Relaxed structures: Pnma LaRhO3(001) on P-4m2 AlInP2(112) [zincblende (110)]

1 cell of LaRhO3(001) on 1 of AlInP2(112), with [100] along [1-10]; the film is strained by +1.8% and −1.1% in the plane and −0.1% along its normal. The learned potential PET-MAD placed the film on the substrate, for up to three pairs of terminations. DFT then relaxed up to 6 Å on each side of the interface, with the rest of the substrate held and the rest of the film rigid, and the same atoms of each slab alone.

The interface (9 Al, 9 In, 16 La, 48 O, 18 P and 16 Rh atoms), relaxed in r2SCAN+rVV10:
116
Lattice="5.6563 0 0 0 8.0216 0 0 0 51.84" pbc="T T F"
P 4.181 5.844 6.569
P 3.98 2.04 6.731
In 5.264 7.989 7.248
Al 5.234 3.911 7.294
In 2.826 5.938 8.744
Al 2.815 1.945 8.792
P 1.394 3.85 8.77
P 1.422 0.022 8.962
P 4.225 1.855 10.745
In 5.631 3.963 10.887
P 4.2 6.053 10.915
Al 5.641 7.956 10.878
P 1.414 7.875 12.769
In 2.828 1.949 12.859
P 1.414 4.045 12.949
Al 2.828 5.96 12.859
P 4.242 5.881 14.775
Al 0 3.966 14.865
In 0 7.977 14.865
P 4.242 2.051 14.954
P 1.414 3.887 16.78
Al 2.828 1.972 16.87
In 2.828 5.983 16.87
P 1.414 0.057 16.96
P 4.224 1.853 18.814
In 5.577 3.978 18.821
Al 0.022 7.988 18.867
P 4.234 6.107 18.991
P 1.405 4.117 20.821
P 1.446 7.889 20.796
In 2.714 2.035 20.875
Al 2.806 5.948 20.918
In 5.218 7.993 22.441
P 4.293 2.294 22.844
P 4.203 5.708 22.816
Al 0.402 4.015 22.942
O 1.181 2.616 23.932
O 1.159 5.396 23.937
O 5.54 8.004 24.602
Rh 5.209 2.056 25.023
Rh 5.189 5.933 25.021
La 2.186 8.002 25.013
La 2.665 3.993 25.162
O 5.06 3.994 25.655
O 3.513 1.532 26.14
O 3.502 6.454 26.145
O 0.775 1.589 26.726
O 0.761 6.385 26.712
O 2.312 3.988 27.433
La 4.97 8.001 27.713
Rh 2.425 1.95 27.85
Rh 2.418 6.025 27.845
La 5.586 3.987 27.967
O 2.549 7.998 28.361
O 4.146 2.358 28.919
O 4.14 5.62 28.916
O 1.315 2.383 29.519
O 1.307 5.586 29.512
O 5.366 7.998 30.08
La 2.771 3.987 30.513
Rh 5.269 1.983 30.593
Rh 5.267 5.992 30.594
La 2.109 7.998 30.676
O 5.17 3.988 31.108
O 3.571 1.578 31.674
O 3.564 6.391 31.668
O 0.746 1.574 32.264
O 0.734 6.392 32.274
O 2.34 3.987 32.834
Rh 2.439 1.981 33.348
Rh 2.44 5.994 33.347
La 4.937 7.999 33.266
La 5.599 3.988 33.429
O 2.538 7.998 33.862
O 4.143 2.381 34.422
O 4.137 5.589 34.428
O 1.315 2.383 35.025
O 1.307 5.586 35.019
O 5.366 7.998 35.587
La 2.771 3.987 36.02
Rh 5.269 1.983 36.1
Rh 5.267 5.992 36.101
La 2.109 7.998 36.183
O 5.17 3.988 36.615
O 3.571 1.578 37.181
O 3.564 6.391 37.175
O 0.746 1.574 37.771
O 0.734 6.392 37.781
O 2.34 3.987 38.341
La 4.937 7.999 38.773
Rh 2.439 1.981 38.855
La 5.599 3.988 38.936
Rh 2.44 5.994 38.854
O 2.538 7.998 39.369
O 4.143 2.381 39.929
O 4.137 5.589 39.934
O 1.319 2.403 40.518
O 1.299 5.581 40.523
O 5.39 8.015 41.059
Rh 5.297 1.988 41.616
La 2.725 3.989 41.571
Rh 5.269 6.029 41.62
La 2.079 8.007 41.707
O 5.145 4.003 42.143
O 3.451 6.197 42.474
O 3.731 1.393 42.7
O 0.845 1.659 43.248
O 0.748 6.512 43.297
O 2.266 4.11 44.051
Rh 2.672 2.113 44.199
Rh 2.648 6.208 44.259
La 5.448 4.217 44.439
La 5.094 0.186 44.583
O 2.592 0.112 44.783
O 4.351 2.357 45.25
O 4.325 6.048 45.282

The strained slab of Pnma LaRhO3(001) alone (16 La, 48 O and 16 Rh atoms), relaxed in r2SCAN+rVV10:
80
Lattice="5.6563 0 0 0 8.0216 0 0 0 34.56" pbc="T T F"
O 1.556 2.029 6.717
O 1.579 5.749 6.731
O 5.447 7.927 7.262
La 2.271 7.904 7.508
La 2.646 3.889 7.554
Rh 5.516 1.873 7.75
Rh 5.533 5.946 7.775
O 5.139 3.924 7.946
O 3.636 1.547 8.727
O 3.683 6.323 8.745
O 0.816 6.44 9.415
O 0.694 1.72 9.508
O 2.334 3.98 9.867
La 4.924 7.999 10.306
Rh 2.474 1.968 10.386
La 5.566 3.985 10.434
Rh 2.491 5.983 10.389
O 2.567 7.988 10.916
O 4.149 2.396 11.485
O 4.162 5.576 11.488
O 1.336 2.383 12.072
O 1.328 5.586 12.065
O 5.387 7.998 12.633
Rh 5.29 1.982 13.146
La 2.792 3.987 13.066
Rh 5.288 5.992 13.147
La 2.13 7.998 13.229
O 5.191 3.987 13.661
O 3.592 1.578 14.227
O 3.585 6.391 14.221
O 0.767 1.573 14.817
O 0.755 6.391 14.827
O 2.362 3.987 15.387
La 4.958 7.999 15.819
Rh 2.46 1.98 15.901
Rh 2.462 5.994 15.9
La 5.62 3.988 15.982
O 2.559 7.998 16.415
O 4.164 2.38 16.975
O 4.158 5.589 16.98
O 1.336 2.383 17.578
O 1.328 5.586 17.572
O 5.387 7.998 18.14
La 2.792 3.987 18.573
Rh 5.29 1.982 18.653
Rh 5.288 5.992 18.654
La 2.13 7.998 18.735
O 5.191 3.987 19.168
O 3.592 1.578 19.734
O 3.585 6.391 19.728
O 0.767 1.573 20.324
O 0.755 6.391 20.334
O 2.362 3.987 20.894
La 4.958 7.999 21.326
Rh 2.46 1.98 21.407
Rh 2.462 5.994 21.407
La 5.62 3.988 21.488
O 2.559 7.998 21.922
O 4.164 2.38 22.482
O 4.158 5.589 22.487
O 1.34 2.403 23.071
O 1.321 5.58 23.075
O 5.411 8.014 23.612
La 2.747 3.989 24.124
Rh 5.318 1.988 24.169
Rh 5.29 6.029 24.172
La 2.1 8.006 24.26
O 5.166 4.002 24.696
O 3.472 6.196 25.027
O 3.752 1.392 25.253
O 0.866 1.659 25.801
O 0.769 6.512 25.85
O 2.287 4.109 26.604
Rh 2.693 2.112 26.752
Rh 2.669 6.208 26.812
La 5.469 4.216 26.992
La 5.115 0.185 27.135
O 2.613 0.112 27.336
O 4.373 2.356 27.802
O 4.346 6.048 27.835
